Relaxed structures: Ga(010) on KCl(001) (rock salt structure)

The metal film is strained to fit the substrate, and the learned potential PET-MAD placed it. DFT then relaxed the substrate's upper half and the film's two nearest planes, with the rest of the film rigid.

The interface (15 Cl, 60 Ga and 15 K atoms), relaxed in r2SCAN+rVV10:
90
Lattice="4.4089 8.8178 0 -8.8178 4.4089 0 0 0 30.3041" pbc="T T F"
Cl 0 0 5.5
K -2.203 2.204 5.518
Cl -4.409 4.409 5.5
Cl 0 4.409 5.5
K -6.612 6.613 5.518
K -2.203 6.613 5.518
K 2.206 6.613 5.518
Cl -4.409 8.818 5.5
Cl 0 8.818 5.5
K -2.203 11.022 5.518
K 0 0 8.635
Cl -2.204 2.204 8.635
K -4.409 4.409 8.635
K 0 4.409 8.635
Cl -6.613 6.613 8.635
Cl -2.204 6.613 8.635
Cl 2.204 6.613 8.635
K -4.409 8.818 8.635
K 0 8.818 8.635
Cl -2.204 11.022 8.635
K -2.222 2.204 11.736
K -6.626 6.622 11.724
K -2.197 11.035 11.746
Cl -0.003 0.004 11.75
Cl -4.406 4.431 11.822
Cl -0.011 4.425 11.795
K -2.207 6.626 11.767
K 2.206 6.623 11.767
Cl -4.406 8.825 11.868
Cl -0.009 8.816 11.86
Ga -1.011 2.054 15.119
Ga -6.376 8.91 15.098
Ga -4.539 2.931 15.245
Ga -7.143 6.288 15.241
Ga 2.562 8.284 15.244
Ga -0.821 5.292 15.298
Ga -3.003 11.759 15.266
Ga -3.627 5.211 16.43
Ga 0.019 7.93 16.432
Ga -3.895 9.285 16.43
Ga 0.16 0.524 17.08
Ga 0.556 3.522 17.076
Ga -6.031 4.49 17.108
Ga -5.306 7.181 17.096
Ga -2.37 7.344 17.099
Ga 1.294 10.042 17.058
Ga -1.459 10.162 17.071
Ga 1.361 5.961 17.212
Ga -5.106 11.321 17.209
Ga -2.013 3.477 17.265
Ga -0.165 0.777 19.545
Ga 0.725 3.263 19.545
Ga -5.447 4.145 19.545
Ga -2.811 4.304 19.545
Ga -1.92 6.79 19.545
Ga 0.716 6.949 19.545
Ga -5.456 7.831 19.545
Ga 1.607 9.436 19.545
Ga -4.565 10.317 19.545
Ga -1.929 10.476 19.545
Ga -4.124 2.381 20.97
Ga -1.488 2.54 20.97
Ga -0.597 5.027 20.97
Ga 2.039 5.186 20.97
Ga -6.77 5.909 20.97
Ga -4.133 6.067 20.97
Ga 2.93 7.672 20.97
Ga -3.243 8.554 20.97
Ga -0.606 8.713 20.97
Ga -3.252 12.24 20.97
Ga -1.038 1.941 23.327
Ga -4.574 2.981 23.327
Ga -3.683 5.468 23.327
Ga -1.047 5.627 23.327
Ga -7.22 6.508 23.327
Ga -0.156 8.113 23.327
Ga 2.48 8.272 23.327
Ga -6.329 8.995 23.327
Ga -3.693 9.154 23.327
Ga -2.802 11.64 23.327
Ga -2.361 3.704 24.752
Ga 0.276 3.863 24.752
Ga -8.533 4.586 24.752
Ga -5.897 4.745 24.752
Ga 1.166 6.349 24.752
Ga -5.006 7.231 24.752
Ga -2.37 7.39 24.752
Ga -1.479 9.877 24.752
Ga 1.157 10.036 24.752
Ga -5.015 10.917 24.752

The strained film alone (60 Ga atoms), relaxed in r2SCAN+rVV10:
60
Lattice="4.4089 8.8178 0 -8.8178 4.4089 0 0 0 30.3041" pbc="T T F"
Ga -1.056 2.056 15.087
Ga -7.162 6.238 15.126
Ga -6.418 8.899 15.151
Ga -2.968 11.815 15.211
Ga -4.504 2.953 15.302
Ga -0.765 5.233 15.28
Ga 2.532 8.297 15.3
Ga -3.654 5.223 16.457
Ga -3.901 9.301 16.546
Ga 0.033 7.923 16.564
Ga 0.159 0.547 17.085
Ga 0.576 3.438 17.077
Ga -6.057 4.492 17.131
Ga -5.356 7.162 17.089
Ga -2.371 7.333 17.09
Ga 1.292 10.073 17.069
Ga -1.45 10.207 17.067
Ga 1.359 5.92 17.23
Ga -5.121 11.338 17.203
Ga -2.004 3.509 17.262
Ga -0.165 0.777 19.545
Ga 0.725 3.263 19.545
Ga -5.447 4.145 19.545
Ga -2.811 4.304 19.545
Ga -1.92 6.79 19.545
Ga 0.716 6.949 19.545
Ga -5.456 7.831 19.545
Ga 1.607 9.436 19.545
Ga -4.565 10.317 19.545
Ga -1.929 10.476 19.545
Ga -4.124 2.381 20.97
Ga -1.488 2.54 20.97
Ga -0.597 5.027 20.97
Ga 2.039 5.186 20.97
Ga -6.77 5.909 20.97
Ga -4.133 6.067 20.97
Ga 2.93 7.672 20.97
Ga -3.243 8.554 20.97
Ga -0.606 8.713 20.97
Ga -3.252 12.24 20.97
Ga -1.038 1.941 23.327
Ga -4.574 2.981 23.327
Ga -3.683 5.468 23.327
Ga -1.047 5.627 23.327
Ga -7.22 6.508 23.327
Ga -0.156 8.113 23.327
Ga 2.48 8.272 23.327
Ga -6.329 8.995 23.327
Ga -3.693 9.154 23.327
Ga -2.802 11.64 23.327
Ga -2.361 3.704 24.752
Ga 0.276 3.863 24.752
Ga -8.533 4.586 24.752
Ga -5.897 4.745 24.752
Ga 1.166 6.349 24.752
Ga -5.006 7.231 24.752
Ga -2.37 7.39 24.752
Ga -1.479 9.877 24.752
Ga 1.157 10.036 24.752
Ga -5.015 10.917 24.752

The substrate's slab alone (15 Cl and 15 K atoms), relaxed in r2SCAN+rVV10:
30
Lattice="4.4089 8.8178 0 -8.8178 4.4089 0 0 0 30.3041" pbc="T T F"
Cl 0 0 5.5
K -2.203 2.204 5.518
Cl -4.409 4.409 5.5
Cl 0 4.409 5.5
K -6.612 6.613 5.518
K -2.203 6.613 5.518
K 2.206 6.613 5.518
Cl -4.409 8.818 5.5
Cl 0 8.818 5.5
K -2.203 11.022 5.518
K 0 0 8.635
Cl -2.204 2.204 8.635
K -4.409 4.409 8.635
K 0 4.409 8.635
Cl -6.613 6.613 8.635
Cl -2.204 6.613 8.635
Cl 2.204 6.613 8.635
K -4.409 8.818 8.635
K 0 8.818 8.635
Cl -2.204 11.022 8.635
K -2.205 2.204 11.749
K -6.614 6.613 11.749
K -2.205 6.613 11.749
K 2.204 6.613 11.749
K -2.205 11.022 11.749
Cl 0 0 11.773
Cl -4.409 4.409 11.773
Cl 0 4.409 11.773
Cl -4.409 8.818 11.773
Cl 0 8.818 11.773

The strained film alone (60 Ga atoms), relaxed in r2SCAN+rVV10:
60
Lattice="4.4089 8.8178 0 -8.8178 4.4089 0 0 0 30.3041" pbc="T T F"
Ga -4.631 2.949 13.743
Ga -1.103 5.594 13.743
Ga -7.276 6.476 13.743
Ga 2.424 8.24 13.743
Ga -3.749 9.122 13.743
Ga -1.048 1.853 13.769
Ga -3.693 5.38 13.769
Ga -0.166 8.026 13.769
Ga -6.339 8.908 13.769
Ga -2.811 11.553 13.769
Ga -2.386 3.629 15.317
Ga 0.227 3.827 15.31
Ga -8.558 4.511 15.317
Ga -5.945 4.709 15.31
Ga 1.141 6.275 15.317
Ga -5.031 7.157 15.317
Ga -2.418 7.354 15.31
Ga -1.504 9.802 15.317
Ga 1.109 10 15.31
Ga -5.063 10.881 15.31
Ga -0.19 0.734 17.738
Ga 0.701 3.22 17.738
Ga -5.472 4.102 17.738
Ga -2.835 4.261 17.738
Ga -1.945 6.748 17.738
Ga 0.692 6.906 17.738
Ga -5.481 7.788 17.738
Ga 1.582 9.393 17.738
Ga -4.59 10.275 17.738
Ga -1.954 10.434 17.738
Ga -4.149 2.339 19.162
Ga -1.513 2.498 19.162
Ga -0.622 4.984 19.162
Ga 2.015 5.143 19.162
Ga -6.795 5.866 19.162
Ga -4.158 6.025 19.162
Ga 2.905 7.629 19.162
Ga -3.267 8.511 19.162
Ga -0.631 8.67 19.162
Ga -3.276 12.197 19.162
Ga -1.063 1.898 21.519
Ga -4.599 2.938 21.519
Ga -3.708 5.425 21.519
Ga -1.072 5.584 21.519
Ga -7.244 6.466 21.519
Ga -0.181 8.07 21.519
Ga 2.455 8.229 21.519
Ga -6.354 8.952 21.519
Ga -3.717 9.111 21.519
Ga -2.826 11.598 21.519
Ga -2.386 3.661 22.944
Ga 0.251 3.82 22.944
Ga -8.558 4.543 22.944
Ga -5.922 4.702 22.944
Ga 1.142 6.307 22.944
Ga -5.031 7.189 22.944
Ga -2.395 7.347 22.944
Ga -1.504 9.834 22.944
Ga 1.133 9.993 22.944
Ga -5.04 10.874 22.944
